Relaxed surfaces of TiHf5N6 (C2/m)

Miller indices refer to the conventional cell with roughly a = 5.5 Å, b = 9.5 Å, c = 5.5 Å, beta = 109.5°. A slab's termination, or an adsorbate's site, needn't be the most stable one. Unless it was free, the lattice is the bulk crystal's, which may come from another functional.

A (131) slab with H added as an adsorbate (1 H, 20 Hf, 24 N and 4 Ti atoms), relaxed in r2SCAN with the first 24 atoms held:
49
Lattice="7.0959 0 0 -2.8329 8.5122 0 0 0 21.7685" pbc="T T F"
N 4.256 1.414 6.237
N 1.414 2.834 6.244
N -1.412 4.255 6.23
N 2.842 5.675 6.243
N 0.002 7.086 6.211
N 4.261 8.508 6.233
Hf 2.144 0.736 6.361
Hf 6.337 2.153 6.355
Hf 0.746 4.948 6.36
Hf 4.977 6.341 6.354
Hf 2.111 7.797 6.365
Ti 3.563 3.531 6.477
N 2.133 0.69 8.44
N 0.706 4.979 8.444
N -2.11 6.386 8.431
N 2.124 7.797 8.444
N 6.383 2.121 8.453
N 3.546 3.546 8.513
Hf 0.016 -0.001 8.579
Hf 4.249 1.421 8.561
Hf 1.425 2.832 8.566
Hf 5.671 4.252 8.554
Hf 2.832 5.662 8.559
Ti 0 7.1 8.567
Hf 2.119 0.678 10.688
Ti -0.697 2.116 10.674
Hf 3.552 3.556 10.697
Hf 0.71 4.996 10.706
Hf -2.099 6.396 10.694
Hf 2.109 7.785 10.703
N 7.081 0.009 10.84
N 4.268 1.419 10.833
N 1.404 2.834 10.843
N 5.683 4.238 10.835
N 2.851 5.678 10.774
N 0.007 7.095 10.807
Ti 2.828 5.677 12.788
Hf 4.278 1.418 12.903
Hf 1.409 2.874 12.904
Hf 5.643 4.274 12.91
Hf 4.253 8.473 12.908
N 2.129 0.718 12.994
N 3.546 3.54 13.014
N 0.699 4.955 13.003
N 4.968 6.38 12.985
N 2.139 7.804 12.99
N -0.707 2.127 13.057
Hf 0.058 7.056 13.165
H 0.004 7.104 15.06

A (131) slab with N added as an adsorbate (20 Hf, 25 N and 4 Ti atoms), relaxed in r2SCAN with the first 24 atoms held:
49
Lattice="7.0959 0 0 -2.8329 8.5122 0 0 0 21.7685" pbc="T T F"
N 4.256 1.414 6.237
N 1.414 2.834 6.244
N -1.412 4.255 6.23
N 2.842 5.675 6.243
N 0.002 7.086 6.211
N 4.261 8.508 6.233
Hf 2.144 0.736 6.361
Hf 6.337 2.153 6.355
Hf 0.746 4.948 6.36
Hf 4.977 6.341 6.354
Hf 2.111 7.797 6.365
Ti 3.563 3.531 6.477
N 2.133 0.69 8.44
N 0.706 4.979 8.444
N -2.11 6.386 8.431
N 2.124 7.797 8.444
N 6.383 2.121 8.453
N 3.546 3.546 8.513
Hf 0.016 -0.001 8.579
Hf 4.249 1.421 8.561
Hf 1.425 2.832 8.566
Hf 5.671 4.252 8.554
Hf 2.832 5.662 8.559
Ti 0 7.1 8.567
Hf 2.112 0.665 10.696
Ti -0.709 2.178 10.659
Hf 3.615 3.576 10.733
Hf 0.65 4.976 10.695
Hf -2.07 6.375 10.689
Hf 2.091 7.783 10.721
N 7.063 0.027 10.833
N 1.43 2.832 10.844
N 2.836 5.674 10.768
N 4.263 1.425 10.854
N -1.411 4.247 10.879
N 0.01 7.099 10.862
N 0.869 4.927 12.815
Ti 2.833 5.724 12.767
N 4.8 6.438 12.811
Hf 4.28 1.425 12.93
Hf 1.413 2.867 12.909
Hf 4.236 8.509 12.898
N 3.549 3.556 13.028
N 2.125 7.792 13.036
N 2.119 0.705 13.052
N -0.704 2.159 13.086
Hf -1.394 4.403 13.315
Hf -0.037 6.95 13.324
N -0.72 5.68 14.68

A (131) slab with N added as an adsorbate (20 Hf, 25 N and 4 Ti atoms), relaxed in r2SCAN with the first 24 atoms held:
49
Lattice="7.0959 0 0 -2.8329 8.5122 0 0 0 21.7685" pbc="T T F"
N 4.256 1.414 6.237
N 1.414 2.834 6.244
N -1.412 4.255 6.23
N 2.842 5.675 6.243
N 0.002 7.086 6.211
N 4.261 8.508 6.233
Hf 2.144 0.736 6.361
Hf 6.337 2.153 6.355
Hf 0.746 4.948 6.36
Hf 4.977 6.341 6.354
Hf 2.111 7.797 6.365
Ti 3.563 3.531 6.477
N 2.133 0.69 8.44
N 0.706 4.979 8.444
N -2.11 6.386 8.431
N 2.124 7.797 8.444
N 6.383 2.121 8.453
N 3.546 3.546 8.513
Hf 0.016 -0.001 8.579
Hf 4.249 1.421 8.561
Hf 1.425 2.832 8.566
Hf 5.671 4.252 8.554
Hf 2.832 5.662 8.559
Ti 0 7.1 8.567
Hf 2.142 0.653 10.685
Ti -0.697 2.114 10.659
Hf 3.517 3.597 10.699
Hf 0.705 5.001 10.699
Hf -2.114 6.39 10.715
Hf 2.123 7.75 10.696
N 0.003 0.01 10.845
N 4.273 1.431 10.823
N 1.404 2.817 10.843
N 5.655 4.234 10.845
N 2.846 5.675 10.837
N 0.004 7.089 10.897
N 0.601 4.83 12.843
N 2.2 7.934 12.839
Hf 4.283 1.425 12.886
Hf 1.39 2.842 12.902
Hf 5.613 4.271 12.917
Hf -2.812 8.478 12.914
N 3.516 3.526 13.024
N 2.169 0.692 13.061
N 6.383 2.123 13.058
N -2.088 6.387 13.066
Hf 0.171 7.008 13.245
Ti 2.636 5.764 13.331
N 1.584 6.29 14.637

A (131) slab (20 Hf, 24 N and 4 Ti atoms), relaxed in r2SCAN with the first 24 atoms held:
48
Lattice="7.0959 0 0 -2.8329 8.5122 0 0 0 21.7685" pbc="T T F"
N 4.256 1.414 6.237
N 1.414 2.834 6.244
N -1.412 4.255 6.23
N 2.842 5.675 6.243
N 0.002 7.086 6.211
N 4.261 8.508 6.233
Hf 2.144 0.736 6.361
Hf 6.337 2.153 6.355
Hf 0.746 4.948 6.36
Hf 4.977 6.341 6.354
Hf 2.111 7.797 6.365
Ti 3.563 3.531 6.477
N 2.133 0.69 8.44
N 0.706 4.979 8.444
N -2.11 6.386 8.431
N 2.124 7.797 8.444
N 6.383 2.121 8.453
N 3.546 3.546 8.513
Hf 0.016 -0.001 8.579
Hf 4.249 1.421 8.561
Hf 1.425 2.832 8.566
Hf 5.671 4.252 8.554
Hf 2.832 5.662 8.559
Ti 0 7.1 8.567
Hf 2.108 0.711 10.68
Ti -0.705 2.125 10.671
Hf 3.559 3.556 10.696
Hf 0.72 4.965 10.702
Hf 4.968 6.386 10.686
Hf 2.138 7.799 10.694
N 7.086 0.019 10.828
N 4.268 1.423 10.827
N 1.407 2.834 10.842
N 5.684 4.239 10.829
N 2.845 5.674 10.755
N 0.006 7.098 10.813
Ti 2.825 5.694 12.778
Hf 4.28 1.419 12.896
Hf 1.411 2.88 12.909
Hf 5.642 4.278 12.903
Hf 0.054 7.068 12.901
Hf 4.247 8.479 12.898
N 2.13 0.714 13.036
N 3.548 3.544 13.016
N 0.702 4.964 13.037
N -2.119 6.387 13.023
N 2.135 7.806 13.028
N -0.709 2.134 13.053

A (10-1) slab with H added as an adsorbate (1 H, 20 Hf, 24 N and 4 Ti atoms), relaxed in r2SCAN with the first 24 atoms held:
49
Lattice="6.3489 0 0 0 9.52 0 0 0 21.747" pbc="T T F"
N 0.002 0 6.16
N 3.181 0 6.221
N 0.002 3.185 6.239
N 3.175 3.183 6.234
N 0.002 6.335 6.239
N 3.175 6.337 6.234
Hf 1.573 1.608 6.347
Hf 4.761 4.76 6.327
Hf 1.573 7.912 6.347
Hf 4.785 1.583 6.354
Hf 4.785 7.937 6.354
Ti 1.582 4.76 6.474
N 1.582 1.58 8.433
N 4.772 1.571 8.44
N 4.766 4.76 8.426
N 1.582 7.94 8.433
N 4.772 7.949 8.44
Ti 0.019 0 8.492
Hf 3.168 3.197 8.548
N 1.577 4.76 8.506
Hf 3.168 6.323 8.548
Hf 3.171 0 8.561
Hf 0.003 3.18 8.554
Hf 0.003 6.34 8.554
N 3.179 0 10.747
Hf 1.571 1.534 10.703
Hf 4.778 1.548 10.698
Hf 1.591 4.76 10.68
Ti 4.738 4.761 10.723
Hf 1.57 7.986 10.703
Hf 4.778 7.972 10.697
N 6.344 -0.001 10.796
N 3.177 3.163 10.809
N 6.338 3.184 10.799
N 6.338 6.337 10.799
N 3.177 6.357 10.809
Ti 3.185 0.001 12.791
Hf 3.187 3.15 12.885
Hf 6.323 3.172 12.886
Hf 6.323 6.346 12.886
Hf 3.187 6.37 12.884
N 1.587 1.587 12.977
N 4.758 1.584 12.972
N 1.58 4.76 13.013
N 1.587 7.933 12.976
N 4.757 7.935 12.972
N 4.759 4.759 13.07
Hf 0.007 -0.001 13.188
H 6.333 9.509 15.076

A (10-1) slab with N added as an adsorbate (20 Hf, 25 N and 4 Ti atoms), relaxed in r2SCAN with the first 24 atoms held:
49
Lattice="6.3489 0 0 0 9.52 0 0 0 21.747" pbc="T T F"
N 0.002 0 6.16
N 3.181 0 6.221
N 0.002 3.185 6.239
N 3.175 3.183 6.234
N 0.002 6.335 6.239
N 3.175 6.337 6.234
Hf 1.573 1.608 6.347
Hf 4.761 4.76 6.327
Hf 1.573 7.912 6.347
Hf 4.785 1.583 6.354
Hf 4.785 7.937 6.354
Ti 1.582 4.76 6.474
N 1.582 1.58 8.433
N 4.772 1.571 8.44
N 4.766 4.76 8.426
N 1.582 7.94 8.433
N 4.772 7.949 8.44
Ti 0.019 0 8.492
Hf 3.168 3.197 8.548
N 1.577 4.76 8.506
Hf 3.168 6.323 8.548
Hf 3.171 0 8.561
Hf 0.003 3.18 8.554
Hf 0.003 6.34 8.554
N 3.185 0.007 10.745
Hf 1.538 1.55 10.688
Hf 4.82 1.578 10.684
Hf 1.55 4.73 10.708
Ti 4.786 4.731 10.678
Hf 1.562 7.985 10.712
Hf 4.791 7.969 10.704
N 3.185 3.183 10.796
N 6.341 3.179 10.842
N 3.181 6.337 10.842
N 6.34 6.333 10.835
N 6.345 9.512 10.822
Ti 3.174 9.506 12.738
N 1.744 1.542 12.801
N 4.635 1.552 12.797
Hf 3.206 3.143 12.869
Hf 6.332 6.344 12.92
Hf 3.19 6.374 12.909
N 1.596 4.752 13.037
N 1.603 7.942 13.028
N 4.753 7.943 13.018
N 4.765 4.75 13.087
Hf 0.001 3.031 13.306
Hf 0.01 0.158 13.356
N 0.011 1.619 14.69

A (10-1) slab with N added as an adsorbate (20 Hf, 25 N and 4 Ti atoms), relaxed in r2SCAN with the first 24 atoms held:
49
Lattice="6.3489 0 0 0 9.52 0 0 0 21.747" pbc="T T F"
N 0.002 0 6.16
N 3.181 0 6.221
N 0.002 3.185 6.239
N 3.175 3.183 6.234
N 0.002 6.335 6.239
N 3.175 6.337 6.234
Hf 1.573 1.608 6.347
Hf 4.761 4.76 6.327
Hf 1.573 7.912 6.347
Hf 4.785 1.583 6.354
Hf 4.785 7.937 6.354
Ti 1.582 4.76 6.474
N 1.582 1.58 8.433
N 4.772 1.571 8.44
N 4.766 4.76 8.426
N 1.582 7.94 8.433
N 4.772 7.949 8.44
Ti 0.019 0 8.492
Hf 3.168 3.197 8.548
N 1.577 4.76 8.506
Hf 3.168 6.323 8.548
Hf 3.171 0 8.561
Hf 0.003 3.18 8.554
Hf 0.003 6.34 8.554
Hf 1.587 1.511 10.716
Hf 4.763 1.53 10.684
Hf 1.592 4.76 10.66
Ti 4.73 4.76 10.683
Hf 1.587 8.009 10.716
Hf 4.763 7.99 10.684
N 3.173 0 10.841
N 3.165 3.166 10.81
N 6.342 3.181 10.799
N 6.342 6.339 10.799
N 3.165 6.354 10.81
N 0.003 0 10.883
N 4.771 1.731 12.832
N 4.771 7.789 12.832
Hf 3.17 3.16 12.885
Hf 6.317 3.195 12.869
Hf 6.317 6.325 12.869
Hf 3.17 6.36 12.885
N 1.58 4.76 12.989
N 1.555 1.635 13.072
N 4.74 4.76 13.052
N 1.555 7.885 13.072
Hf 6.286 0 13.248
Ti 3.497 0 13.388
N 4.725 0 14.648

A (10-1) slab (20 Hf, 24 N and 4 Ti atoms), relaxed in r2SCAN with the first 24 atoms held:
48
Lattice="6.3489 0 0 0 9.52 0 0 0 21.747" pbc="T T F"
N 0.002 0 6.16
N 3.181 0 6.221
N 0.002 3.185 6.239
N 3.175 3.183 6.234
N 0.002 6.335 6.239
N 3.175 6.337 6.234
Hf 1.573 1.608 6.347
Hf 4.761 4.76 6.327
Hf 1.573 7.912 6.347
Hf 4.785 1.583 6.354
Hf 4.785 7.937 6.354
Ti 1.582 4.76 6.474
N 1.582 1.58 8.433
N 4.772 1.571 8.44
N 4.766 4.76 8.426
N 1.582 7.94 8.433
N 4.772 7.949 8.44
Ti 0.019 0 8.492
Hf 3.168 3.197 8.548
N 1.577 4.76 8.506
Hf 3.168 6.323 8.548
Hf 3.171 0 8.561
Hf 0.003 3.18 8.554
Hf 0.003 6.34 8.554
N 3.183 0.001 10.732
Hf 1.594 1.563 10.693
Hf 4.758 1.58 10.69
Hf 1.591 4.76 10.686
Ti 4.739 4.76 10.739
Hf 4.757 7.94 10.691
Hf 1.595 7.958 10.694
N 6.345 0 10.806
N 3.179 3.179 10.809
N 6.338 3.187 10.801
N 3.179 6.341 10.808
N 6.338 6.334 10.801
Ti 3.181 9.519 12.77
Hf 3.188 3.144 12.895
Hf 6.327 3.173 12.889
Hf 6.327 6.346 12.889
Hf 3.188 6.374 12.895
Hf 0.001 9.519 12.909
N 1.586 1.582 13.008
N 4.762 1.578 13.004
N 1.581 4.759 13.019
N 1.587 7.937 13.008
N 4.761 7.941 13.005
N 4.76 4.759 13.074
